Relaxed structures from a DFT study of the 180° domain wall on (010) in polar orthorhombic (Pca21) ZrO2

They can include metastable forms and reference structures, such as a clean host or a free molecule. Learned potentials proposed many of the starting structures, and made any amorphous part.

The unit cell (ZrO2), relaxed in r2SCAN+rVV10:
{"group": "Pca2_1", "cell": {"a": 5.43, "b": 5.06, "c": 5.046}, "sites": [["O", "4a", 0.1342, 0.5658, 0.6377], ["O", "4a", 0.2225, 0.0339, 0.2471], ["Zr", "4a", 0.0317, 0.766, 0.9952]]}

The unit cell (ZrO2), relaxed in LDA:
{"group": "Pca2_1", "cell": {"a": 5.37, "b": 5.016, "c": 4.984}, "sites": [["O", "4a", 0.133, 0.5695, 0.6352], ["O", "4a", 0.2281, 0.0371, 0.247], ["Zr", "4a", 0.0324, 0.7673, 0.9978]]}

The unit cell (ZrO2), relaxed in HSE06:
{"group": "Pca2_1", "cell": {"a": 5.425, "b": 5.057, "c": 5.056}, "sites": [["O", "4a", 0.1375, 0.5599, 0.6429], ["O", "4a", 0.2163, 0.0285, 0.2461], ["Zr", "4a", 0.0322, 0.7644, 0.991]]}

The unit cell (ZrO2), relaxed in r2SCAN:
{"group": "Pca2_1", "cell": {"a": 5.445, "b": 5.072, "c": 5.066}, "sites": [["O", "4a", 0.1362, 0.5621, 0.6411], ["O", "4a", 0.2182, 0.0308, 0.2461], ["Zr", "4a", 0.0316, 0.765, 0.9929]]}

The unit cell (ZrO2), relaxed in PBEsol:
{"group": "Pca2_1", "cell": {"a": 5.414, "b": 5.05, "c": 5.031}, "sites": [["O", "4a", 0.1344, 0.566, 0.6382], ["O", "4a", 0.2233, 0.0342, 0.2461], ["Zr", "4a", 0.0322, 0.7662, 0.9957]]}
